Relaxed point defects in GeIn3Ir5PtS4 (P2)

Each is one defect in a periodic cell, named by the atoms that it adds and removes. Nearby atoms may have rearranged, and its site needn't be the most stable one. Unless it was free, the lattice is the bulk crystal's, which may come from another functional.

Ir in place of one S atom (Ge4In12Ir21Pt4S15, charge -2, atomic moments summing to 0.9 μB), relaxed in r2SCAN:
56
Lattice="0 -11.2192 0 3.1343 -5.6096 9.2092 -9.7334 -5.6096 0.0187" pbc="T T T"
Ir -7.214 -15.375 0.019
Ir -2.569 -9.678 0.029
In -4.877 -8.383 0.026
Pt -4.81 -5.678 0.017
In -4.851 -14.021 0.066
Ir -2.087 -12.448 0.115
Ir 0.017 -8.664 0.056
Ir -2.479 -4.081 0.055
Ge -9.527 -16.826 0.292
S -8.143 -8.479 1.621
S -3.147 -5.617 1.641
S -8.082 -13.975 1.65
S -3.118 -11.124 1.745
In -6.602 -16.819 2.324
In -6.469 -11.199 2.301
In -1.557 -13.991 2.364
Ir -0.852 -11.147 2.441
In -1.571 -8.39 2.353
S -4.856 -14.022 2.975
S -4.844 -8.391 2.988
S -0.11 -5.603 2.977
Pt 1.383 -11.275 4.389
In -8.172 -19.559 4.542
In 1.497 -8.429 4.549
Ir -5.565 -18.106 4.6
Ir -5.876 -15.315 4.609
Ir -0.745 -15.335 4.633
Ir -5.451 -12.478 4.614
Pt -8.155 -11.331 4.597
Ir -5.842 -9.717 4.602
Ir -1.132 -6.886 4.649
Ge -3.352 -16.828 4.743
Ir -3.304 -14.334 4.66
Ir -1.129 -12.478 4.705
Ir -0.841 -9.77 4.701
Ir -3.335 -8.664 4.718
Ge -3.284 -11.169 4.767
S -6.654 -16.798 6.199
S -6.516 -11.21 6.244
S -1.71 -14.046 6.288
S -1.706 -8.378 6.334
In -4.988 -19.642 6.922
In -0.028 -16.786 6.945
In -4.961 -14.038 6.892
In -0.02 -11.189 6.909
S -3.333 -16.836 7.509
S 1.582 -14.056 7.557
S -3.335 -11.224 7.583
S 1.499 -8.327 7.582
Ge -6.556 -16.796 8.949
Ir -4.35 -18.148 9.15
Ir -6.554 -14.3 9.118
Pt -1.682 -16.954 9.195
Ir -4.051 -15.402 9.205
Ir -4.302 -12.58 9.219
Ir 0.998 -12.472 9.153

Pt in place of one Ge atom (Ge3In12Ir20Pt5S16, charge -2, atomic moments summing to 1.9 μB), relaxed in r2SCAN:
56
Lattice="0 -11.2192 0 3.1343 -5.6096 9.2092 -9.7334 -5.6096 0.0187" pbc="T T T"
In -4.868 -14.018 0.016
Ir -7.459 -12.593 0.029
Pt -4.914 -11.217 0.039
Ir -2.452 -9.779 0.011
Ir -7.276 -4.197 0.013
Ir -2.361 -4.187 0.008
Ir -0.013 -2.742 0.008
S -3.184 -5.62 1.647
S -8.145 -14.069 1.677
S -3.233 -11.208 1.652
S -8.139 -8.38 1.667
In -6.524 -16.812 2.317
In -1.64 -13.981 2.289
In -6.521 -11.204 2.306
In -1.632 -8.434 2.291
S -0.104 -5.587 2.914
S -4.895 -14.032 2.97
S -0.062 -11.204 2.985
S -4.888 -8.378 2.965
Pt -8.158 -11.325 4.548
In -8.161 -19.614 4.627
Ir -5.469 -18.088 4.633
Ge -3.296 -16.811 4.605
Ir -0.76 -15.324 4.587
Ir -3.298 -14.335 4.603
Ir -5.45 -12.483 4.613
Ir -1.145 -12.488 4.607
Ge -3.295 -11.191 4.605
Ir -5.822 -9.714 4.615
Ir -0.778 -9.717 4.62
Ir -3.3 -8.7 4.609
In 1.56 -8.395 4.605
Ir -1.131 -6.873 4.586
Ir -5.836 -15.32 4.651
Pt 1.562 -11.322 4.661
S -6.544 -11.212 6.236
S -6.5 -16.809 6.307
S -1.714 -14.03 6.252
S -1.719 -8.373 6.26
In -0.073 -16.801 6.905
In -4.964 -13.982 6.934
In -0.075 -11.196 6.916
In -4.957 -8.443 6.933
S 1.559 -14.056 7.549
S -3.408 -16.847 7.574
S -3.359 -11.219 7.569
S 1.536 -8.37 7.555
Ir -6.588 -19.74 9.224
Ir 0.694 -18.207 9.196
Ge -6.59 -16.797 9.222
Ir -4.288 -15.444 9.213
In -1.734 -14.021 9.204
Ir -4.159 -12.624 9.218
Ir 0.912 -12.554 9.191
Pt -6.595 -11.226 9.222
Pt -1.681 -11.24 9.186

Pt in place of one Ge atom (Ge3In12Ir20Pt5S16, charge -4), relaxed in r2SCAN:
56
Lattice="0 -11.2192 0 3.1343 -5.6096 9.2092 -9.7334 -5.6096 0.0187" pbc="T T T"
In -4.901 -13.985 0.031
Ir -7.478 -12.524 0.037
Pt -4.881 -11.248 0.035
Ir -7.238 -9.766 0.021
In -4.853 -8.4 0.034
Pt -4.827 -5.663 0.015
Ir -2.55 -4.136 0.018
S -8.154 -14.063 1.642
S -3.183 -11.208 1.623
S -8.149 -8.376 1.627
S -3.192 -5.608 1.678
In -6.547 -16.801 2.297
In -6.535 -11.193 2.315
In -1.637 -8.439 2.27
In -1.626 -2.761 2.259
S -0.133 -5.589 2.909
S -4.908 -13.988 2.977
S -0.051 -11.214 2.964
S -4.9 -8.426 2.975
Pt -8.159 -11.327 4.546
In -8.164 -19.615 4.62
Ir -5.839 -15.306 4.632
Ir -0.758 -15.326 4.604
Ir -3.301 -14.32 4.592
Ir -1.129 -12.494 4.597
Pt 1.573 -11.321 4.643
Ge -3.293 -11.209 4.626
Ir -0.772 -9.733 4.603
Ir -3.302 -8.727 4.606
In 1.554 -8.387 4.577
Ir -5.474 -6.886 4.616
Ir -1.118 -6.897 4.584
Ge -3.293 -5.587 4.578
Ir -5.458 -12.457 4.651
Ir -5.842 -9.723 4.667
S -1.722 -14.024 6.247
S -1.719 -8.396 6.248
S -6.48 -16.812 6.278
S -6.565 -11.224 6.33
In -4.96 -19.648 6.946
In -0.043 -16.791 6.905
In -0.064 -11.195 6.914
In -4.979 -13.988 6.958
S 1.53 -14.002 7.546
S -3.375 -16.825 7.565
S -3.32 -11.207 7.56
S 1.492 -8.444 7.552
Pt -6.572 -11.304 8.803
Ir 0.715 -6.977 9.144
Ir -6.607 -19.679 9.199
Ge -6.573 -16.829 9.22
Ir 0.649 -15.332 9.203
Ir -4.153 -12.585 9.211
Ir 0.917 -12.482 9.185
Ir -4.094 -9.765 9.183
Ir 3.102 -8.658 9.185

Pt in place of one Ge atom (Ge3In12Ir20Pt5S16, charge -1, atomic moments summing to 1 μB), relaxed in r2SCAN:
56
Lattice="0 -11.2192 0 3.1343 -5.6096 9.2092 -9.7334 -5.6096 0.0187" pbc="T T T"
In -4.867 -14.018 0.015
Ir -7.47 -12.59 0.022
Ir -2.414 -12.586 0.005
Pt -4.908 -11.228 0.044
Ir -7.406 -9.822 0.014
Ir -2.43 -9.804 0.01
Ir -7.279 -4.211 0.013
Ir -0.007 -2.759 0.009
S -3.192 -5.613 1.643
S -8.146 -14.073 1.672
S -3.233 -11.207 1.667
S -8.137 -8.37 1.674
In -6.51 -16.814 2.33
In -1.657 -13.988 2.297
In -6.517 -11.204 2.313
In -1.644 -8.427 2.295
S -0.099 -5.59 2.906
S -4.9 -14.038 2.97
S -0.057 -11.208 2.989
S -4.896 -8.379 2.971
Pt -8.158 -11.32 4.544
In -8.16 -19.612 4.637
Ir -5.469 -18.085 4.638
Ge -3.297 -16.81 4.605
Ir -0.762 -15.322 4.568
Ir -3.299 -14.331 4.603
Ir -5.45 -12.484 4.609
Ir -1.145 -12.484 4.608
Ge -3.296 -11.189 4.603
Ir -5.82 -9.713 4.631
Ir -0.781 -9.712 4.606
Ir -3.301 -8.697 4.61
In 1.56 -8.394 4.595
Ir -1.13 -6.869 4.584
Ir -5.835 -15.319 4.665
Pt 1.561 -11.316 4.668
S -1.708 -14.033 6.248
S -6.546 -11.221 6.232
S -6.502 -16.808 6.315
S -1.712 -8.372 6.257
In -0.087 -16.799 6.892
In -4.94 -13.993 6.922
In -0.078 -11.194 6.909
In -4.954 -8.434 6.931
S 1.556 -14.059 7.549
S -3.401 -16.841 7.578
S -3.362 -11.22 7.554
S 1.538 -8.359 7.555
Ir -6.594 -19.758 9.222
Ge -6.589 -16.794 9.225
In -1.733 -14.022 9.205
Ir -4.21 -12.601 9.204
Ir 0.917 -12.553 9.196
Pt -1.688 -11.251 9.179
Pt -6.598 -11.235 9.225
Ir 0.768 -9.79 9.209

Pt in place of one Ge atom (Ge3In12Ir20Pt5S16, charge -3, atomic moments summing to 1 μB), loosely relaxed in r2SCAN:
56
Lattice="0 -11.2192 0 3.1343 -5.6096 9.2092 -9.7334 -5.6096 0.0187" pbc="T T T"
In -4.911 -13.994 0.015
Ir -7.487 -12.587 0.019
Pt -4.896 -11.248 0.039
Ir -2.508 -9.692 0.01
S -3.197 -11.19 1.625
S -8.154 -8.389 1.628
S -3.172 -5.605 1.647
S -8.159 -14.087 1.662
In -6.528 -16.809 2.3
In -1.652 -13.973 2.272
In -6.528 -11.206 2.299
In -1.625 -8.426 2.276
S -0.117 -5.576 2.911
S -4.906 -14.006 2.97
S -0.065 -11.217 2.974
S -4.897 -8.399 2.96
Pt -8.156 -11.326 4.532
Ir -5.835 -15.299 4.649
Ir -0.763 -15.334 4.615
Ir -3.299 -14.326 4.587
In 1.561 -14.002 4.603
Ir -5.45 -12.46 4.621
Ir -1.134 -12.504 4.609
Pt 1.572 -11.319 4.639
Ge -3.287 -11.196 4.617
Ir -5.836 -9.707 4.63
Ir -0.782 -9.735 4.614
Ir -3.305 -8.707 4.599
In 1.55 -8.394 4.59
Ir -5.467 -6.865 4.605
Ir -1.122 -6.893 4.571
Ge -3.289 -5.587 4.578
S -1.725 -8.383 6.247
S -6.485 -16.811 6.28
S -1.732 -14.032 6.257
S -6.56 -11.211 6.26
In -0.057 -16.79 6.903
In -0.062 -11.192 6.913
In -4.956 -8.448 6.927
In -5.002 -13.976 6.952
S 1.552 -14.014 7.545
S 1.486 -8.395 7.536
S -3.388 -16.854 7.564
S -3.324 -11.217 7.559
Ir 0.746 -18.145 9.142
Pt -6.508 -11.315 9.056
Ir -6.601 -19.795 9.209
Ge -6.534 -16.776 9.209
Ir -4.204 -15.432 9.214
In -1.746 -14.03 9.217
Ir -4.117 -12.635 9.204
Ir 1.009 -12.455 9.175
Pt -1.674 -11.281 9.205
Ir -4.125 -9.809 9.203
Ir 0.587 -9.713 9.21
Ir 3.068 -8.545 9.2

Pt in place of one S atom (Ge4In12Ir20Pt5S15, charge -2), loosely relaxed in r2SCAN:
56
Lattice="0 -11.2192 0 3.1343 -5.6096 9.2092 -9.7334 -5.6096 0.0187" pbc="T T T"
Ir -2.582 -9.672 0.004
In -4.887 -8.374 0.018
Pt -4.808 -5.678 0.023
In -4.851 -14.022 0.068
Ir -2.076 -12.438 0.135
Ir 0.008 -8.692 0.067
Ir -2.478 -4.079 0.056
Ge -9.541 -16.825 0.165
S -8.078 -13.984 1.646
S -8.125 -8.471 1.622
S -3.143 -5.613 1.648
S -3.146 -11.115 1.728
In -6.603 -16.82 2.32
In -6.478 -11.202 2.308
In -1.571 -14.003 2.369
Pt -0.748 -11.125 2.419
In -1.587 -8.387 2.359
S -4.885 -14.045 2.989
S -4.874 -8.372 3.002
S -0.104 -5.617 2.98
Pt 1.418 -11.288 4.368
In -8.187 -19.558 4.545
Ir -5.576 -18.101 4.636
Ir -5.879 -15.325 4.648
Ir -0.756 -15.341 4.622
Ir -5.462 -12.483 4.613
Pt -8.163 -11.336 4.616
Ir -5.854 -9.714 4.612
In 1.489 -8.442 4.564
Ir -3.311 -14.321 4.659
Ir -1.139 -12.464 4.703
Ge -3.289 -11.174 4.723
Ir -0.844 -9.774 4.717
Ir -3.344 -8.667 4.705
Ir -1.134 -6.889 4.659
Ge -3.356 -16.824 4.767
S -6.665 -16.8 6.263
S -1.705 -14.032 6.264
S -6.514 -11.215 6.251
S -1.714 -8.393 6.324
In -4.984 -19.64 6.927
In -0.048 -16.788 6.943
In -4.962 -14.041 6.899
In 0.024 -11.173 6.904
S -3.31 -16.839 7.516
S 1.584 -14.042 7.558
S -3.319 -11.226 7.575
S 1.508 -8.321 7.594
Ge -6.532 -16.794 8.913
Ir -6.554 -14.288 9.148
Ir -4.323 -18.156 9.154
Pt -1.685 -16.948 9.215
Ir -4.061 -15.406 9.193
Ir -4.306 -12.578 9.198
Ir 0.999 -12.473 9.158
Ir -4.075 -9.771 9.218

In in place of one Ir atom (Ge4In13Ir19Pt4S16, charge +2), relaxed in r2SCAN:
56
Lattice="0 -11.2192 0 3.1343 -5.6096 9.2092 -9.7334 -5.6096 0.0187" pbc="T T T"
Ir -7.193 -9.725 0.027
Ir -9.731 -8.667 0.018
Ir -2.166 -6.866 0.046
Pt -4.896 -5.675 0.042
Ge 0 -5.521 0.002
Ir -2.383 -9.718 0.081
In -4.831 -8.396 0.051
Ir -7.487 -6.915 0.052
S -3.202 -11.214 1.629
S -8.141 -8.431 1.692
S -3.223 -5.574 1.653
S -7.94 -13.937 1.817
In -6.556 -16.791 2.326
In -1.669 -14.018 2.316
In -6.534 -11.179 2.324
In -1.808 -8.357 2.402
S -4.911 -13.977 2.963
S -0.093 -11.168 2.951
S -4.886 -8.399 2.962
S -0.091 -5.59 2.979
Pt -8.16 -16.903 4.599
Ge -3.295 -16.759 4.611
Ir -5.796 -15.328 4.618
Ir -0.804 -15.327 4.614
Ir -3.301 -14.256 4.611
In -8.156 -13.987 4.641
In 1.559 -13.99 4.588
Ir -5.482 -12.473 4.636
Ir -1.121 -12.473 4.593
Ge -3.299 -11.208 4.619
Ir -5.836 -9.713 4.598
Ir -0.759 -9.715 4.64
Ir -3.297 -8.715 4.613
Ir -5.47 -6.874 4.596
Ir -1.127 -6.876 4.628
Pt 1.562 -5.681 4.621
S -6.511 -16.812 6.246
S -1.694 -13.978 6.264
S -6.513 -11.167 6.277
S -1.712 -8.396 6.268
In -4.787 -8.354 6.826
In -4.93 -14.014 6.913
In -0.063 -11.182 6.906
In -0.039 -5.575 6.899
S 1.334 -13.946 7.411
S 1.543 -8.436 7.536
S -3.375 -16.79 7.576
S -3.398 -11.206 7.6
Ir -4.217 -20.929 9.152
Ir -4.437 -18.079 9.18
Pt -1.701 -16.897 9.184
In 3.133 -14.142 9.206
Ge -6.596 -11.495 9.226
Ir 0.601 -9.727 9.209
In -1.762 -8.402 9.18
Ir 0.889 -6.918 9.174

In in place of one Ir atom (Ge4In13Ir19Pt4S16, charge +1, atomic moments summing to 0.8 μB), relaxed in r2SCAN:
56
Lattice="0 -11.2192 0 3.1343 -5.6096 9.2092 -9.7334 -5.6096 0.0187" pbc="T T T"
Ir -7.186 -9.722 0.019
Ir -9.732 -8.69 0.019
In -4.821 -8.399 0.024
Ir -7.512 -6.911 0.04
Ir -2.151 -6.854 0.039
Pt -4.903 -5.693 0.027
Ge 0.001 -5.552 0.003
Ir -2.542 -4.117 0.005
Ge 0 -0.248 0
Ir -2.403 -9.707 0.082
S -3.192 -11.212 1.634
S -3.23 -5.584 1.643
S -8.138 -8.431 1.685
S -7.943 -13.94 1.815
In -6.548 -16.769 2.317
In -1.667 -14.021 2.312
In -6.511 -11.191 2.319
In -1.805 -8.35 2.392
S -4.916 -13.989 2.971
S -0.091 -11.167 2.953
S -4.89 -8.393 2.963
S -0.083 -5.594 2.975
Pt -8.162 -16.902 4.602
Ge -3.296 -16.76 4.611
Ir -5.805 -15.319 4.638
Ir -0.795 -15.32 4.596
Ir -3.301 -14.267 4.611
In -8.157 -13.985 4.643
In 1.56 -13.987 4.586
Ir -5.477 -12.468 4.632
Ir -1.124 -12.469 4.596
Ge -3.298 -11.209 4.616
Ir -5.835 -9.705 4.607
Ir -0.761 -9.706 4.629
Ir -3.298 -8.714 4.612
Ir -5.469 -6.866 4.599
Ir -1.128 -6.869 4.626
Pt 1.564 -5.681 4.619
S -6.519 -16.815 6.253
S -1.69 -13.989 6.257
S -6.512 -11.166 6.275
S -1.71 -8.392 6.267
In -4.787 -8.345 6.834
In -0.049 -16.774 6.909
In -4.932 -14.017 6.917
In -0.086 -11.194 6.911
S 1.334 -13.945 7.412
S 1.54 -8.437 7.544
S -3.368 -16.799 7.585
S -3.408 -11.206 7.596
Ir -4.197 -20.916 9.148
In -6.6 -19.784 9.222
In -1.771 -19.623 9.207
Ir -4.448 -18.067 9.189
Pt -1.695 -16.913 9.199
Ir 0.911 -6.916 9.188

In in place of one Pt atom (Ge4In13Ir20Pt3S16, charge +1), relaxed in r2SCAN:
56
Lattice="0 -11.2192 0 3.1343 -5.6096 9.2092 -9.7334 -5.6096 0.0187" pbc="T T T"
Ir -0.025 -8.719 0.013
In -4.869 -8.332 0.014
Ir -2.177 -6.894 0.007
Ge 0 -5.596 0.026
Ir -2.481 -4.127 0.017
In -4.873 -2.904 0.009
Ir -7.158 -9.748 0.093
S -8.146 -14.006 1.654
S -8.153 -8.406 1.658
S -3.21 -5.603 1.655
S -3.077 -11.169 1.82
In -6.516 -16.804 2.314
In -1.67 -14.009 2.311
In -1.664 -8.425 2.307
In -6.631 -11.153 2.394
S -4.894 -13.993 2.945
S -0.106 -11.211 2.981
S -4.873 -8.43 2.963
S -0.1 -5.606 2.963
Pt -8.164 -16.901 4.619
Ge -3.32 -16.796 4.649
Ir -5.814 -15.321 4.606
Ir -0.783 -15.324 4.578
Ir -3.302 -14.288 4.594
In -8.166 -14.011 4.62
In 1.567 -13.987 4.603
Ir -5.46 -12.479 4.602
Ir -1.104 -12.501 4.649
Pt -8.164 -11.318 4.617
Ge -3.267 -11.185 4.562
Ir -0.785 -9.716 4.618
Ir -3.296 -8.676 4.627
Ir -5.49 -6.885 4.57
Ir -1.133 -6.874 4.617
Ir -5.816 -9.709 4.651
S -6.489 -16.819 6.239
S -1.727 -14.038 6.26
S -6.497 -11.216 6.259
S -1.706 -8.384 6.277
In 0.046 -5.542 6.827
In -4.935 -14.037 6.915
In -0.08 -11.192 6.908
In -4.926 -8.4 6.912
S -3.536 -16.775 7.402
S 1.543 -14.012 7.565
S -3.389 -11.219 7.568
S 1.54 -8.391 7.571
Ir 0.558 -15.352 9.14
Ir -4.127 -20.969 9.211
Ir -4.416 -18.11 9.222
In -1.733 -16.918 9.207
Ir -6.579 -14.341 9.204
Ir -4.422 -12.516 9.212
Pt -1.732 -11.299 9.215
Ge -6.586 -11.199 9.19
Ir 0.962 -6.875 9.209

In in place of one Pt atom (Ge4In13Ir20Pt3S16, charge -1), loosely relaxed in r2SCAN:
56
Lattice="0 -11.2192 0 3.1343 -5.6096 9.2092 -9.7334 -5.6096 0.0187" pbc="T T T"
Ir -7.234 -15.351 0.029
Ge 0.01 -11.203 0.049
In -4.869 -8.337 0.015
Ir -7.562 -6.901 0.035
Pt -4.869 -5.687 0.014
Ir -2.514 -4.124 0.012
In -4.874 -2.851 0.019
In -4.861 -11.308 0.055
Ir -7.133 -9.748 0.146
Ir -0.034 -8.736 0.072
Ir -2.094 -1.273 0.054
S -8.131 -13.987 1.663
S -8.193 -8.411 1.663
S -3.202 -5.607 1.652
S -2.967 -11.125 1.809
In -6.53 -16.804 2.312
In -1.655 -14.007 2.306
In -1.651 -8.458 2.312
In -6.641 -11.138 2.394
S -4.872 -13.975 2.936
S -0.132 -11.175 3.015
S -4.876 -8.421 2.971
S -0.113 -5.605 2.977
Ir -5.839 -15.315 4.558
Ir -0.798 -15.306 4.577
Ir -3.319 -14.27 4.632
In 1.564 -13.976 4.606
Ir -5.493 -12.477 4.592
Pt 1.562 -11.292 4.611
Ge -3.29 -11.176 4.587
Ir -3.289 -8.672 4.618
In 1.569 -8.376 4.617
Ir -5.494 -6.874 4.577
Pt 1.556 -5.675 4.62
Ge -3.326 -16.779 4.686
Ir -1.115 -12.476 4.666
Ir -5.814 -9.702 4.666
Ir -0.761 -9.698 4.685
Ir -1.125 -6.864 4.655
S -6.477 -16.794 6.23
S -1.728 -14.021 6.275
S -6.502 -11.214 6.272
S -1.735 -8.366 6.312
In -4.954 -19.616 6.931
In -4.95 -14.073 6.926
In -0.078 -11.19 6.929
In -0.01 -5.526 6.859
S -3.577 -16.743 7.437
S 1.571 -14.014 7.564
S -3.401 -11.215 7.586
S 1.509 -8.379 7.57
Ge -6.599 -16.821 9.128
Ir 0.529 -15.35 9.088
Ir -6.574 -14.36 9.141
Ir -4.486 -18.111 9.178
Ir 0.962 -12.499 9.194

In in place of one S atom (Ge4In13Ir20Pt4S15, charge -1), relaxed in r2SCAN:
56
Lattice="0 -11.2192 0 3.1343 -5.6096 9.2092 -9.7334 -5.6096 0.0187" pbc="T T T"
Ir -7.239 -15.358 0.019
Ir -7.189 -9.772 0.029
In -4.904 -8.352 0.014
Pt -4.834 -5.661 0.034
In -4.887 -14.01 0.068
Ir -1.989 -12.371 0.123
Ir -2.496 -4.044 0.089
S -8.167 -13.988 1.642
S -3.246 -11.105 1.64
S -8.149 -8.432 1.636
S -3.176 -5.606 1.662
In -6.554 -16.795 2.313
In -6.52 -11.193 2.332
In -1.617 -8.393 2.326
In -1.676 -14.084 2.402
In -0.381 -11.325 2.478
S -4.854 -14.037 3.017
S -4.86 -8.364 3.019
S -0.111 -5.62 3.024
Pt -8.21 -16.919 4.449
In 1.507 -8.447 4.544
Ir -5.863 -15.32 4.648
In 1.521 -13.972 4.553
Ir -5.436 -12.474 4.614
Ir -5.859 -9.692 4.613
Ir -0.841 -9.741 4.632
Pt 1.56 -5.74 4.637
Ir -5.525 -18.081 4.656
Ir -0.771 -15.38 4.683
Ir -3.303 -14.346 4.71
Ir -1.154 -12.573 4.719
Ge -3.234 -11.193 4.705
Ir -3.339 -8.673 4.734
Ir -1.151 -6.913 4.665
Ge -3.324 -16.836 4.754
S -6.488 -11.205 6.245
S -6.607 -16.793 6.307
S -1.686 -8.434 6.334
S -1.712 -14.09 6.371
In -4.958 -19.603 6.928
In -0.045 -16.817 6.941
In -4.954 -14.051 6.913
In -0.053 -11.197 6.853
S 1.527 -13.973 7.522
S -3.344 -16.829 7.578
S -3.324 -11.196 7.579
S 1.503 -8.329 7.623
Ge -6.445 -11.14 8.909
Ge -6.55 -16.808 8.977
Ir -4.369 -18.121 9.208
Pt -1.679 -16.927 9.181
Ir 0.566 -15.243 9.194
Ir -6.558 -14.326 9.161
Ir 3.115 -14.283 9.158
Ir -4.361 -12.547 9.167
Ir 0.976 -12.438 9.158

In in place of one S atom (Ge4In13Ir20Pt4S15, charge -3), relaxed in r2SCAN:
56
Lattice="0 -11.2192 0 3.1343 -5.6096 9.2092 -9.7334 -5.6096 0.0187" pbc="T T T"
Ir -7.212 -15.338 0.025
In -4.867 -13.997 0.01
Ir -7.529 -12.499 0.02
Ir -7.213 -9.75 0.02
Pt -4.86 -5.689 0.024
Ir -2.505 -4.107 0.035
Ge 0.031 -11.203 0.089
S -3.218 -11.211 1.601
S -8.141 -8.401 1.645
S -8.162 -13.997 1.65
S -3.199 -5.609 1.658
In -6.589 -16.783 2.348
In -1.609 -13.972 2.332
In -6.511 -11.2 2.301
In -1.614 -8.455 2.331
In -0.135 -11.207 2.617
S -4.831 -14.039 2.988
S -4.887 -8.364 2.983
S -0.149 -5.608 2.977
Ir -5.495 -18.086 4.647
Ir -5.833 -15.306 4.639
In 1.534 -13.956 4.583
Ir -5.436 -12.469 4.576
Pt -8.172 -11.345 4.563
Ge -3.237 -11.192 4.628
Ir -5.866 -9.7 4.595
In 1.518 -8.439 4.577
Ge -3.317 -16.808 4.695
Ir -0.76 -15.35 4.656
Ir -3.285 -14.319 4.691
Ir -1.158 -12.533 4.69
Pt 1.574 -11.29 4.668
Ir -0.827 -9.714 4.712
Ir -3.337 -8.693 4.658
Ir -1.157 -6.889 4.655
S -6.525 -11.221 6.206
S -1.768 -8.37 6.343
S -6.467 -16.783 6.353
S -1.69 -14.067 6.353
In -4.943 -14.006 6.916
In -0.087 -11.195 6.897
In -4.971 -8.427 6.92
In -0.051 -5.598 6.892
S 1.526 -14.001 7.531
S 1.541 -8.443 7.536
S -3.389 -16.823 7.574
S -3.357 -11.184 7.576
Ge -6.571 -16.793 9.104
Ir 0.904 -6.901 9.113
Ir -6.595 -19.861 9.15
Pt -1.727 -16.902 9.187
Ir 0.618 -15.323 9.192
Ir -6.59 -14.28 9.187
In -1.735 -13.999 9.209
Ir -4.352 -12.534 9.171
Ir 0.965 -12.488 9.196

In in place of one S atom (Ge4In13Ir20Pt4S15, charge -2, atomic moments summing to 0.8 μB), relaxed in r2SCAN:
56
Lattice="0 -11.2192 0 3.1343 -5.6096 9.2092 -9.7334 -5.6096 0.0187" pbc="T T T"
In -4.869 -14.001 0.019
Ir -7.211 -9.756 0.017
Ir -2.527 -9.706 0.009
In -4.873 -8.386 0.016
Pt -4.85 -5.688 0.026
Ir -2.509 -4.1 0.037
Ge -9.685 -16.806 0.075
S -8.148 -14.007 1.646
S -3.23 -11.21 1.62
S -8.134 -8.401 1.641
S -3.193 -5.604 1.658
In -6.573 -16.787 2.349
In -1.624 -13.996 2.335
In -6.519 -11.202 2.308
In -1.643 -8.428 2.338
In -0.085 -11.202 2.584
S -4.858 -14.038 2.985
S -4.898 -8.368 2.984
S -0.132 -5.609 2.964
Ir -5.499 -18.087 4.648
Ir -5.84 -15.306 4.648
Ir -0.764 -15.349 4.632
In 1.537 -13.958 4.578
Ir -5.452 -12.474 4.586
Pt -8.175 -11.345 4.574
Ge -3.279 -11.185 4.641
Ir -5.868 -9.704 4.604
In 1.498 -8.448 4.584
Ir -1.147 -6.89 4.637
Ge -3.321 -16.806 4.687
Ir -3.293 -14.313 4.671
Ir -1.165 -12.484 4.69
Pt 1.572 -11.293 4.672
Ir -0.857 -9.769 4.722
Ir -3.344 -8.687 4.661
S -6.531 -11.222 6.218
S -1.691 -14.059 6.306
S -1.755 -8.363 6.312
S -6.463 -16.788 6.359
In -4.974 -19.644 6.922
In -4.946 -14.006 6.915
In -0.036 -11.196 6.924
In -0.045 -5.588 6.902
S 1.519 -14.011 7.541
S 1.537 -8.423 7.547
S -3.382 -16.824 7.564
S -3.342 -11.194 7.567
Ge -6.565 -16.797 9.088
Ir 0.915 -6.89 9.147
Ir -4.078 -20.957 9.217
Ir -6.596 -19.857 9.165
Ir -4.38 -18.116 9.222
Pt -1.727 -16.906 9.194
Ir -6.587 -14.289 9.193
Ir -4.336 -12.541 9.164
Ir 0.97 -12.482 9.196

Ge in place of one Ir atom (Ge5In12Ir19Pt4S16, charge +1), relaxed in r2SCAN:
56
Lattice="0 -11.2192 0 3.1343 -5.6096 9.2092 -9.7334 -5.6096 0.0187" pbc="T T T"
In -4.964 -14.041 0.04
Ir -7.544 -6.925 0.025
Ir -2.074 -6.916 0.014
Pt -4.943 -5.69 0.016
Ge 0.002 -5.532 0.005
Ir 0.001 -3.086 0.002
Ge -0.009 -0.177 0.02
Ir -2.175 -9.74 0.071
S -3.133 -11.185 1.613
S -3.231 -5.657 1.598
S -8.127 -8.45 1.673
S -8.196 -13.964 1.808
In -6.537 -16.774 2.301
In -6.47 -11.212 2.299
In -1.67 -2.831 2.307
In -1.746 -8.358 2.395
S -4.88 -8.396 2.948
S -4.916 -14.01 2.963
S -0.099 -11.185 2.964
S -0.076 -5.604 2.975
In -8.178 -8.388 4.54
Pt -8.162 -16.92 4.594
Ge -3.295 -16.789 4.602
Ir -5.813 -15.322 4.645
Ir -0.785 -15.325 4.587
Ir -3.3 -14.304 4.598
Ir -5.458 -12.476 4.615
Ir -1.138 -12.48 4.606
Ge -3.297 -11.216 4.608
Ir -5.838 -9.714 4.581
Ir -0.758 -9.717 4.643
Ir -3.299 -8.733 4.607
Ir -5.464 -6.869 4.592
Ir -1.132 -6.874 4.628
Pt 1.568 -5.701 4.616
In 1.58 -8.388 4.685
S -6.528 -16.822 6.246
S -1.7 -14.009 6.254
S -6.501 -11.183 6.255
S -1.722 -8.4 6.272
In -4.844 -8.347 6.824
In -0.057 -16.776 6.916
In -4.93 -14.039 6.915
In -0.127 -11.221 6.922
S 1.597 -13.975 7.41
S -3.366 -16.864 7.618
S -3.474 -11.179 7.613
S 1.534 -8.454 7.552
Ir -4.425 -20.938 9.146
Ge -6.599 -19.711 9.221
Ir -4.513 -18.115 9.211
Pt -1.657 -16.907 9.203
Ir -4.045 -15.353 9.212
In -1.623 -14.036 9.174
Ir 0.589 -9.761 9.213
Ir 0.929 -6.944 9.205
